Relaxed crystal structures

Mn2IrH6 (R-3m), relaxed in r2SCAN:
{"group": "R-3m", "cell": {"a": 4.566, "c": 11.91}, "sites": [["Mn", "6c", 0, 0, 0.2477], ["Ir", "3a", 0, 0, 0], ["H", "18h", 0.1658, 0.8342, 0.5797]]}

Mn4IrTe5 (P63/mmc), relaxed in r2SCAN:
{"group": "P6_3/mmc", "cell": {"a": 4.146, "c": 31.408}, "sites": [["Ir", "2a", 0, 0, 0], ["Mn", "4e", 0, 0, 0.0943], ["Mn", "4e", 0, 0, 0.1976], ["Te", "4f", "1/3", "2/3", 0.0417], ["Te", "4f", "2/3", "1/3", 0.1449], ["Te", "2c", "1/3", "2/3", 0.25]]}

Mn2IrPd5 (P4/mmm), relaxed in r2SCAN:
{"group": "P4/mmm", "cell": {"a": 3.88, "c": 7.782}, "sites": [["Mn", "1a", 0, 0, 0], ["Mn", "1b", 0, 0, 0.5], ["Ir", "1c", 0.5, 0.5, 0], ["Pd", "1d", 0.5, 0.5, 0.5], ["Pd", "4i", 0, 0.5, 0.2455]]}

Mn4Ir2H11 (P1), relaxed in r2SCAN:
{"group": "P1", "cell": {"a": 4.633, "b": 4.894, "c": 6.331, "alpha": 89.49, "beta": 89.97, "gamma": 87.88}, "sites": [["Mn", "1a", 0.51, 0.97, 0.25], ["Mn", "1a", 0.4977, -0.0363, 0.7055], ["Mn", "1a", 1.0405, 0.4294, 0.2244], ["Mn", "1a", 0.0396, 0.4418, 0.7417], ["Ir", "1a", 0.0139, -0.0574, -0.0185], ["Ir", "1a", 0.5284, 0.4487, 0.4825], ["H", "1a", 0.0019, -0.0128, 0.2425], ["H", "1a", 1.0327, -0.0948, 0.7207], ["H", "1a", 0.1916, 0.264, 0.9791], ["H", "1a", 0.846, 0.6402, -0.0053], ["H", "1a", 0.7, 0.1176, -0.0414], ["H", "1a", 0.3258, 0.7667, 1.0036], ["H", "1a", 0.529, 0.4155, 0.2202], ["H", "1a", 0.509, 0.4629, 0.7451], ["H", "1a", 0.2124, 0.6221, 0.4683], ["H", "1a", 0.8313, 0.2582, 0.4991], ["H", "1a", 0.706, 0.7467, 0.4748]]}

Mn4IrSi3N8 (P-4), relaxed in r2SCAN:
{"group": "P-4", "cell": {"a": 4.49, "c": 8.639}, "sites": [["Ir", "1a", 0, 0, 0], ["Si", "1d", 0.5, 0.5, 0.5], ["Si", "2g", 0, 0.5, 0.2667], ["Mn", "1c", 0.5, 0.5, 0], ["Mn", "2g", 0, 0.5, 0.7567], ["Mn", "1b", 0, 0, 0.5], ["N", "4h", 0.2118, 0.274, 0.1472], ["N", "4h", 0.6962, 0.7461, 0.6194]]}

Mn5Si3N8 (P-4), relaxed in r2SCAN:
{"group": "P-4", "cell": {"a": 4.493, "c": 8.48}, "sites": [["Mn", "1a", 0, 0, 0], ["Si", "1d", 0.5, 0.5, 0.5], ["Si", "2g", 0, 0.5, 0.2589], ["Mn", "1c", 0.5, 0.5, 0], ["Mn", "2g", 0, 0.5, 0.752], ["Mn", "1b", 0, 0, 0.5], ["N", "4h", 0.2061, 0.2667, 0.137], ["N", "4h", 0.6927, 0.75, 0.6205]]}

Mn9Si7N16 (P-4), relaxed in r2SCAN:
{"group": "P-4", "cell": {"a": 4.513, "c": 16.705}, "sites": [["Mn", "1a", 0, 0, 0], ["Mn", "1c", 0.5, 0.5, 0], ["Mn", "2g", 0, 0.5, 0.8745], ["Mn", "2e", 0, 0, 0.254], ["Mn", "2g", 0, 0.5, 0.3765], ["Mn", "1d", 0.5, 0.5, 0.5], ["Si", "2g", 0, 0.5, 0.1309], ["Si", "2f", 0.5, 0.5, 0.2526], ["Si", "2g", 0, 0.5, 0.6237], ["Si", "1b", 0, 0, 0.5], ["N", "4h", 0.2057, 0.2664, 0.0693], ["N", "4h", 0.7506, 0.308, 0.1919], ["N", "4h", 0.6864, 0.7493, 0.3146], ["N", "4h", 0.2501, 0.8139, 0.4382]]}

Mn13Si11N24 (P-4), relaxed in r2SCAN:
{"group": "P-4", "cell": {"a": 4.521, "c": 24.912}, "sites": [["Mn", "1a", 0, 0, 0], ["Mn", "1c", 0.5, 0.5, 0], ["Mn", "2g", 0, 0.5, 0.9161], ["Mn", "2e", 0, 0, 0.1699], ["Mn", "2g", 0, 0.5, 0.2519], ["Mn", "2f", 0.5, 0.5, 0.3345], ["Mn", "2g", 0, 0.5, 0.5827], ["Mn", "1b", 0, 0, 0.5], ["Si", "2g", 0, 0.5, 0.0876], ["Si", "2f", 0.5, 0.5, 0.169], ["Si", "2g", 0, 0.5, 0.7482], ["Si", "2e", 0, 0, 0.3346], ["Si", "2g", 0, 0.5, 0.4173], ["Si", "1d", 0.5, 0.5, 0.5], ["N", "4h", 0.2056, 0.2665, 0.0464], ["N", "4h", 0.7507, 0.3081, 0.1284], ["N", "4h", 0.6863, 0.7493, 0.2105], ["N", "4h", 0.2501, 0.8141, 0.2932], ["N", "4h", 0.1861, 0.25, 0.3759], ["N", "4h", 0.75, 0.3139, 0.4586]]}

Mn11Si9N20 (I-4), relaxed in r2SCAN:
{"group": "I-4", "cell": {"a": 4.517, "c": 41.62}, "sites": [["Mn", "2a", 0, 0, 0], ["Mn", "2b", 0, 0, 0.5], ["Mn", "4f", 0, 0.5, 0.9497], ["Mn", "4e", 0, 0, 0.1018], ["Mn", "4f", 0, 0.5, 0.1509], ["Mn", "4e", 0, 0, 0.2996], ["Mn", "2d", 0, 0.5, 0.75], ["Si", "4f", 0, 0.5, 0.0525], ["Si", "4e", 0, 0, 0.3987], ["Si", "4f", 0, 0.5, 0.8491], ["Si", "4e", 0, 0, 0.2004], ["Si", "2c", 0, 0.5, 0.25], ["N", "8g", 0.2056, 0.2664, 0.0278], ["N", "8g", 0.7507, 0.3081, 0.0769], ["N", "8g", 0.6863, 0.7493, 0.1261], ["N", "8g", 0.2501, 0.814, 0.1757], ["N", "8g", 0.1862, 0.25, 0.2252]]}
